Relaxed structures: amorphous Zn35Si30W20Sn15 oxide

A learned potential made each cell by melting and quenching, and DFT then relaxed it at 0 K.

A cell of the glass, with its volume free (O63Si10Sn5W7Zn12), relaxed in r2SCAN+rVV10:
97
Lattice="10.9651 0 0 0 10.9651 0 0 0 10.9651" pbc="T T T"
Si 8.927 6.302 0.089
O 1.748 0.018 0.239
O 8.85 7.887 0.426
Si 0.927 9.613 0.396
O 0.658 2.908 0.812
O 1.812 8.305 0.814
O 5.069 4.625 0.966
Zn 0.838 6.492 1.042
O 4.544 8.637 1.075
Sn 2.315 1.696 1.184
O 8.67 2.451 1.414
Sn 6.867 3.547 1.415
O 8.182 5.503 1.359
O 10.59 9.675 1.354
O 5.756 1.933 1.699
Si 9.536 8.514 1.793
O 3.623 0.551 2.228
Sn 10.357 2.753 2.345
O 10.323 7.196 2.349
Sn 3.143 8.005 2.435
Zn 3.562 5.022 2.531
O 2.02 6.197 2.504
O 0.845 1.198 2.678
O 2.855 3.208 2.697
Si 4.999 1.098 2.849
O 4.54 6.633 2.929
O 8.495 9.031 2.89
O 10.059 4.603 3.006
Si 8.563 5.235 3.002
O 7.363 4.127 3.215
O 6.009 10.943 3.471
O 1.699 8.607 3.652
Zn 0.523 7.058 3.884
O 8.218 6.383 4.11
O 4.111 9.259 4.092
O 4.597 2 4.208
O 10.148 1.978 4.237
Si 0.625 1.179 4.311
Si 3.159 2.772 4.253
Zn 5.219 7.015 4.625
Si 5.489 9.907 4.596
Sn 8.406 8.32 4.746
O 1.949 1.923 4.911
O 6.412 8.592 4.87
O 3.264 4.225 5.001
O 0.504 10.711 5.013
Zn 2.562 9.042 5.242
O 5.874 5.325 5.273
O 10.415 8.229 5.268
O 0.904 5.88 5.414
O 8.776 4.277 5.598
O 8.845 10.124 5.594
Zn 8.939 2.313 5.816
O 3.491 7.11 5.779
Si 10.41 9.78 5.83
O 6.99 2.173 6.013
W 2.53 5.602 6.019
O 5.263 10.716 6.019
W 7.449 5.335 6.105
O 7.887 7.071 6.598
W 5.566 1.443 6.783
O 10.506 2.125 6.83
O 4.127 2.474 6.843
O 2.313 9.54 6.986
O 10.882 9.924 7.394
O 6.989 4.626 7.662
O 2.398 5.276 7.703
O 8.489 0.395 7.936
O 2.613 0.785 8.384
Si 10.776 2.247 8.379
O 5.896 1.265 8.487
W 1.681 10.277 8.466
Zn 3.003 2.759 8.614
Zn 7.471 7.433 8.592
O 8.883 8.679 8.657
O 1.1 3.16 8.773
W 9.447 10.328 8.931
O 0.095 0.717 9.011
O 4.451 4.183 8.99
Zn 7.942 4.05 9.18
O 9.542 2.897 9.303
O 6.005 8.487 9.261
O 3.043 9.253 9.403
O 8.027 5.944 9.759
O 0.441 9.355 9.78
O 4.323 6.773 10.149
Zn 0.53 4.183 10.292
W 4.655 9.048 10.284
Zn 5.264 1.716 10.43
O 6.925 2.937 10.462
W 4.016 5.069 10.452
O 5.074 10.734 10.499
Zn 8.586 1.705 10.611
O 8.831 10.812 10.557
O 3.478 2.493 10.692
O 2.263 5.104 10.839
O 10.444 5.734 10.845

A cell of the glass, with its volume free (O65Si11Sn5W7Zn12), relaxed in r2SCAN+rVV10:
100
Lattice="11.1012 0 0 0 11.1012 0 0 0 11.1012" pbc="T T T"
Zn 10.59 6.62 0.128
O 1.142 7.528 0.055
Zn 7.497 7.711 0.119
O 1.014 1.681 0.219
O 3.735 1.669 0.603
O 9.724 2.551 0.668
O 5.309 4.905 0.786
O 2.583 5.439 0.892
Si 2.286 7.002 1.015
O 3.682 7.888 0.996
O 7.853 5.934 1.233
W 4.8 9.327 1.384
O 6.373 8.314 1.605
O 10.887 5.367 1.725
O 5.699 0.005 1.769
W 6.732 4.673 1.772
O 3.387 10.331 2.176
O 8.231 0.586 2.265
W 4.568 1.309 2.318
O 5.588 2.751 2.348
Sn 10.028 3.681 2.361
O 8.084 3.508 2.667
O 1.905 7.308 2.653
O 0.292 2.398 2.837
O 2.909 1.869 3.019
O 6.168 5.442 3.306
O 10.209 10.17 3.333
Zn 6.285 7.435 3.413
Sn 0.751 5.912 3.496
Zn 2.767 8.938 3.469
O 4.803 8.767 3.582
Si 1.623 2.509 3.734
W 8.657 10.952 3.751
O 1.921 4.164 3.937
O 5.086 0.761 4.136
O 10.284 4.748 4.19
O 7.291 9.8 4.198
O 10.498 7.209 4.275
Zn 7.549 2.848 4.386
O 7.814 7.17 4.585
Zn 10.974 9.041 4.723
O 8.589 1.299 4.88
O 1.748 9.37 5.008
O 1.361 1.705 5.086
W 9.12 6.117 5.138
Sn 5.479 9.969 5.098
O 8.117 4.597 5.295
O 4.455 5.686 5.336
O 1.738 6.137 5.311
O 3.557 3.104 5.377
W 2.968 4.827 5.63
O 6.299 2.903 5.847
Zn 6.199 4.85 5.807
Sn 4.784 1.618 6.02
O 9.841 9.876 5.969
O 3.599 10.976 5.981
O 5.093 8.376 6.222
Si 2.248 10.122 6.376
O 6.16 0.173 6.527
Si 0.72 1.546 6.571
O 10.419 2.22 6.635
O 9.421 6.522 6.841
Zn 8.622 1.979 6.91
O 1.066 11.076 6.934
O 6.494 5.877 7.365
O 2.745 8.97 7.426
Si 9.265 9.91 7.426
O 2.857 4.632 7.486
O 7.836 9.033 7.478
O 1.638 2.39 7.607
Si 4.298 8.501 7.632
O 8.603 0.279 7.825
O 4.294 2.387 7.852
Zn 7.904 7.171 7.893
Si 2.887 3.128 8.196
O 7.959 3.251 8.43
O 5.042 9.699 8.435
O 4.384 7.105 8.472
Sn 6.842 10.598 8.48
Si 5.662 6.109 8.741
O 10.087 9.456 8.772
Zn 5.973 2.932 8.985
O 5.095 4.676 9.284
O 6.039 1.07 9.391
O 10.088 2.037 9.525
Zn 4.343 0.094 9.554
O 2.577 0.556 9.568
O 6.831 6.862 9.611
O 2.733 3.187 9.847
W 8.878 3.447 10.011
O 9.697 5.001 10.115
O 7.797 9.878 10.143
Si 9.411 9.625 10.276
Si 2.479 1.695 10.656
Zn 3.76 4.71 10.777
Si 10.58 1.362 10.948
O 4.937 9.865 10.852
O 10.158 10.912 11.017
O 7.451 3.548 11.09
O 9.416 8.188 11.064

A cell of the glass, with its volume free (O63Si10Sn5W7Zn12), relaxed in r2SCAN+rVV10:
97
Lattice="10.9594 0 0 0 10.9594 0 0 0 10.9594" pbc="T T T"
W 2.01 10.323 0.03
W 10.531 7.538 0.256
O 2.984 0.692 0.605
O 3.96 4.664 0.64
O 0.382 10.82 0.666
O 7.767 1.923 0.83
O 0.531 6.15 0.813
O 8.951 6.127 0.865
Zn 3.061 2.639 1.18
O 6.83 7.911 1.183
O 2.533 9.16 1.399
O 4.977 2.338 1.512
Sn 5.787 4.14 1.463
Zn 10.181 4.769 1.592
O 9.94 8.601 1.568
O 10.046 2.888 1.899
O 5.378 10.397 1.917
Zn 0.256 1.225 2.068
O 7.515 3.81 2.447
W 8.48 2.212 2.639
O 1.759 2.433 2.559
O 9.235 0.514 2.683
Sn 6.206 8.927 2.858
Sn 5.086 1.029 3.043
O 5.241 5.118 3.018
O 4.738 7.696 3.339
Sn 2.214 9.556 3.326
O 0.601 10.691 3.347
O 10.887 5.045 3.43
Sn 9.899 9.485 3.444
O 3.159 0.423 3.509
O 0.732 8.164 3.543
O 6.919 1.406 3.665
O 7.88 9.492 3.704
Si 2.498 1.931 3.926
Si 5.392 6.337 4
O 3.992 2.637 4.057
O 6.913 6.962 4.228
O 9.534 7.282 4.227
O 2.263 6.248 4.336
W 0.499 6.442 4.338
O 9 2.667 4.449
O 5.44 10.328 4.703
Zn 7.345 0.009 4.971
O 3.095 9.041 5.026
Si 8.289 6.681 5.09
O 8.323 5.077 5.188
O 1.714 2.083 5.255
Zn 3.905 4.03 5.439
O 4.741 5.821 5.392
O 10.053 9.757 5.381
Si 8.716 3.618 5.746
Zn 3.393 7.171 5.775
Si 4.442 9.635 5.811
O 0.27 6.289 6.133
Zn 0.37 2.233 6.471
O 5.082 8.313 6.481
O 8.21 7.331 6.585
O 4.933 3.006 6.744
O 7.531 3.048 6.717
O 10.038 3.705 6.652
O 2.452 4.774 6.65
O 7.97 10.696 6.724
Si 9.61 10.385 6.765
O 3.876 10.663 6.892
O 10.355 0.784 7.214
Zn 6.406 7.326 7.439
O 2.279 7.438 7.418
O 6.478 5.322 7.656
W 1.596 5.859 7.759
W 6.111 3.624 7.898
Zn 9.675 7.491 7.901
O 9.924 9.4 8.038
O 1.077 3.083 8.194
Zn 7.19 0.137 8.438
Si 3.989 0.004 8.491
O 3.373 1.52 8.565
Zn 10.216 3.92 8.577
O 10.845 5.897 8.566
O 5.485 10.832 8.983
Si 1.971 2.106 9.096
O 4.696 4.049 9.14
Zn 10.388 0.113 9.177
O 6.903 2.583 9.293
O 2.548 5.558 9.353
O 6.685 7.459 9.365
O 3.018 9.974 9.408
O 8.614 0.691 9.627
O 1.144 0.814 9.584
O 9.119 7.528 9.92
O 9.346 3.294 10.094
Si 3.472 4.435 10.084
Si 8.215 2.158 10.239
O 2.433 3.141 10.326
O 0.743 8.568 10.35
W 7.459 6.846 10.86
O 6.618 5.243 10.955

A cell of the glass, with its volume free (O65Si10Sn6W7Zn12), relaxed in r2SCAN+rVV10:
100
Lattice="11.2336 0 0 0 11.2336 0 0 0 11.2336" pbc="T T T"
O 8.545 4.189 0.257
Zn 10.37 1.258 0.355
Zn 10.294 7.195 0.413
O 2.187 6.282 0.518
O 6.037 1.905 0.561
W 7.366 8.65 0.553
O 0.196 8.916 0.641
O 1.967 1.15 0.813
O 8.19 10.066 1.121
O 7.843 7.032 1.159
Zn 3.948 8.039 1.178
Zn 5.293 3.526 1.44
O 5.725 8.883 1.497
Zn 3.395 0.004 1.604
O 3.53 4.073 1.566
Zn 8.518 5.314 1.846
Si 2.799 5.439 1.841
O 2.668 9.401 1.772
O 10.372 6.06 1.901
Si 1.053 9.181 2.017
O 9.994 1.221 2.112
O 3.825 6.578 2.532
O 4.979 0.126 2.606
O 0.62 10.57 2.693
O 6.634 3.08 2.88
O 1.538 5.302 2.852
O 0.818 7.857 2.929
Si 0.276 6.311 3.045
Si 10.865 0.518 3.233
Zn 6.416 1.263 3.345
Sn 5.623 9.696 3.45
O 7.836 5.289 3.615
O 8.789 8.506 3.924
O 5.951 7.89 3.994
O 7.279 10.695 4.047
O 0.486 1.574 4.11
Si 6.784 4.148 4.123
O 5.262 4.704 4.301
O 9.869 11.014 4.279
O 10.823 5.987 4.447
Sn 4.671 6.532 4.464
Zn 9.018 6.738 4.474
Si 8.705 9.951 4.556
O 5.464 1.487 5.11
O 4.604 10.104 5.219
O 7.283 3.427 5.506
O 3.138 6.982 5.584
O 10.25 3.607 5.866
Sn 0.203 1.949 5.995
Zn 0.492 4.981 5.959
O 8.523 6.032 6.249
O 8.842 9.866 6.208
W 5.16 0.246 6.302
O 5.797 6.619 6.316
O 1.831 9.108 6.441
O 1.549 3.343 6.468
O 1.403 0.493 6.668
Si 2.04 7.496 6.675
Sn 8.603 4.048 6.799
O 0.759 6.609 6.833
O 9.901 1.041 6.986
O 6.799 0.021 7.065
Si 7.229 6.574 7.087
Si 9.614 10.741 7.323
O 3.996 1.017 7.394
Si 1.381 10.322 7.39
Zn 2.909 2.704 7.613
Zn 4.717 7.633 7.581
O 7.541 7.947 7.797
O 11.028 9.96 7.84
O 5.031 9.522 7.901
O 7.182 5.164 8.043
O 2.854 7.533 8.14
O 4.303 3.848 8.325
Sn 6.971 9.728 8.468
O 9.41 3.676 8.585
O 8.874 10.413 8.765
O 2.103 10.369 8.864
O 5.181 6.378 9.032
O 6.7 2.886 9.077
W 5.605 4.666 9.173
O 2.125 5.284 9.283
O 2.178 2.035 9.355
Zn 3.956 9.604 9.48
O 0.629 7.842 9.585
O 6.357 0.064 9.709
W 2.139 6.876 9.915
Sn 10.624 9.456 9.948
O 6.531 8.744 10.178
O 0.142 0.051 10.339
W 2.018 0.613 10.342
W 6.966 1.609 10.324
W 9.889 4.08 10.306
O 10.609 5.674 10.331
O 3.58 7.994 10.507
O 8.714 1.524 10.563
O 9.151 8.319 10.554
O 3.664 11.083 10.699
O 11.119 2.954 10.879
O 5.603 4.509 10.931

A cell of the glass, with its volume free (O66Si11Sn5W7Zn13), relaxed in r2SCAN+rVV10:
102
Lattice="11.2783 0 0 0 11.2783 0 0 0 11.2783" pbc="T T T"
O 5.319 2.367 0.017
O 5.458 10.064 0.346
O 2.2 5.337 0.368
Si 10.796 10.451 0.439
Zn 6.333 0.469 0.561
O 8.135 1.429 0.793
O 1.995 1.564 0.818
Si 0.925 4.581 0.905
O 8.65 4.662 0.856
O 11.039 5.621 1.254
O 9.179 7.429 1.274
Sn 5.955 8.378 1.262
O 4.186 7.558 1.509
Si 5.17 2.669 1.576
Si 9.491 5.847 1.57
Zn 8.12 3.029 1.765
O 11.061 10.249 1.955
O 3.71 3.08 2.113
O 6.173 3.872 2.124
Si 2.235 2.434 2.182
O 1.195 3.664 2.23
O 5.709 1.319 2.314
O 6.707 6.796 2.498
O 7.49 9.128 2.474
Zn 0.575 8.791 2.841
O 1.88 7.479 2.937
Si 3.467 7.458 2.98
O 9.082 5.917 3.165
W 8.415 7.753 3.277
Sn 5.811 5.339 3.421
O 2.074 1.48 3.465
O 8.751 2.863 3.601
O 4.018 6.025 3.699
O 4.144 8.719 3.819
O 10.008 8.447 3.852
Zn 5.255 1.152 4.12
O 1.361 10.005 4.227
O 6.989 4.54 4.833
O 3.965 11.276 4.787
O 4.018 2.655 4.945
O 7.681 7.575 4.904
Si 4.324 9.733 5.086
W 8.022 3.037 5.185
W 2.325 1.933 5.285
O 1.145 3.165 5.328
O 6.599 1.959 5.363
O 5.84 9.702 5.618
O 9.059 1.265 5.751
Zn 9.993 8.121 5.821
W 1.369 9.883 5.949
O 5.191 7.125 6.1
O 0.671 8.184 6.096
O 1.589 0.493 6.191
O 3.14 9.323 6.202
O 10.742 10.483 6.273
O 2.49 5.828 6.44
O 9.047 3.708 6.584
O 8.596 9.312 6.593
Zn 4.919 2.584 6.697
Sn 6.768 8.371 6.738
O 5.029 4.497 6.919
W 9.127 11.148 6.875
W 4.159 6.005 7.032
O 10.213 6.482 6.985
Zn 0.847 6.473 7.089
O 2.908 2.381 7.207
O 7.323 0.102 7.385
O 7.717 6.794 7.721
O 0.764 3.861 8.069
O 1.32 9.79 8.14
O 5.978 2.245 8.239
Sn 10.104 3.717 8.254
Si 9.243 6.748 8.285
O 9.75 0.412 8.489
Si 6.196 0.645 8.48
Si 2.11 2.946 8.487
O 5.973 8.541 8.531
O 4.8 11.189 8.541
O 4.105 6.487 8.766
O 1.347 7.005 9.029
O 9.42 5.339 9.158
O 9.692 7.969 9.216
O 3.184 3.862 9.275
O 1.511 1.745 9.439
Zn 6.256 6.794 9.385
W 1.521 8.746 9.522
O 9.051 2.794 9.631
Zn 5.142 3.411 9.654
Zn 5.01 9.709 9.721
O 6.266 4.937 9.822
O 7.041 0.391 9.867
Zn 2.813 5.682 9.973
O 3.175 8.903 10.028
Sn 8.904 0.899 10.329
Zn 7.967 4.465 10.345
Zn 8.708 8.366 10.81
Si 0.929 1.899 10.937
O 0.51 9.429 10.886
O 6.93 7.665 10.997
O 11.001 0.764 11.109
O 0.348 3.413 11.103
O 9.301 10.268 11.086

A cell of the glass, with its volume free (O65Si11Sn5W7Zn12), relaxed in r2SCAN+rVV10:
100
Lattice="11.3515 0 0 0 11.3515 0 0 0 11.3515" pbc="T T T"
O 3.68 2.436 0.071
O 7.94 10.786 0.205
O 10.06 8.307 0.339
O 1.404 4.164 0.395
O 4.225 9.26 0.398
W 3.375 7.733 0.546
O 1.615 7.951 0.452
O 6.234 1.21 0.774
O 10.519 6.1 1.237
W 10.511 0.935 1.265
Si 7.484 0.434 1.394
O 8.798 1.447 1.658
O 10.922 10.648 1.815
O 0.287 2.061 1.952
Zn 1.328 3.827 2.331
Sn 10.087 7.933 2.346
O 3.249 7.453 2.409
O 8.118 8.424 2.381
O 2.508 0.058 2.521
O 3.019 3.018 2.733
O 8.314 4.129 2.752
Zn 10.05 4.899 2.78
O 7.352 10.974 2.776
O 0.715 8.306 2.95
Zn 1.123 10.243 3.007
Si 1.978 7.337 3.433
Si 7.938 9.629 3.429
W 3.269 1.412 3.464
O 1.537 5.807 3.598
O 4.95 1.142 3.668
O 9.867 6.619 3.776
O 0.046 3.958 3.87
O 9.567 9.724 3.873
W 7.832 3.579 4.401
O 8.225 1.819 4.483
O 6.148 3.832 4.601
O 7.131 9.541 4.83
Si 0.919 4.91 4.916
O 2.436 7.827 4.89
O 0.448 10.515 4.868
O 2.363 1.452 5.071
O 5.059 8 5.158
O 3.436 10.182 5.221
Si 10.32 9.958 5.332
O 8.803 4.596 5.58
O 7.559 7.087 5.605
Si 3.644 8.625 5.607
Sn 9.441 6.538 5.731
Si 6.547 8.298 5.743
O 2.086 4.252 5.751
Zn 7.792 0.589 5.858
O 11.33 5.799 5.932
Sn 2.029 11.191 6.147
O 10.269 8.526 6.157
O 9.382 10.895 6.274
O 6.035 0.615 6.632
O 4.506 3.115 7.047
O 8.038 2.286 7.158
O 3.428 8.519 7.211
Zn 3.158 4.627 7.258
O 6.343 8.806 7.253
O 0.766 10.699 7.484
O 3.306 0.54 7.647
W 4.856 1.498 7.626
O 2.009 6.364 7.805
O 9.581 6.494 7.805
Zn 9.647 9.571 7.829
Zn 0.181 6.359 7.967
O 10.513 1.422 8.243
O 4.467 6.212 8.173
Si 3.234 7.285 8.271
O 7.206 5.493 8.434
W 9.045 2.375 8.57
Si 6.536 9.023 8.845
O 9.488 4.132 8.941
Si 8.709 5.614 8.885
O 8.086 9.516 8.994
Sn 0.538 0.202 9.264
O 5.414 1.687 9.319
O 3.079 4.239 9.293
O 5.558 10.281 9.306
O 10.702 9.871 9.473
O 1.444 1.999 9.624
Sn 5.696 5.867 9.736
O 3.056 8.075 9.681
O 8.127 1.595 9.841
O 6.225 7.784 9.807
O 0.075 6.876 9.926
Zn 3.732 10.058 9.877
Zn 0.941 8.728 10.135
Zn 6.605 0.297 10.238
O 1.923 10.504 10.2
O 8.95 6.219 10.379
W 2.373 3.229 10.551
Zn 9.126 9.65 10.66
O 6.313 4.395 10.8
O 10.725 0.938 10.864
Si 10.312 6.756 11.09
O 4.223 6.279 11.24
Zn 5.604 2.819 11.327
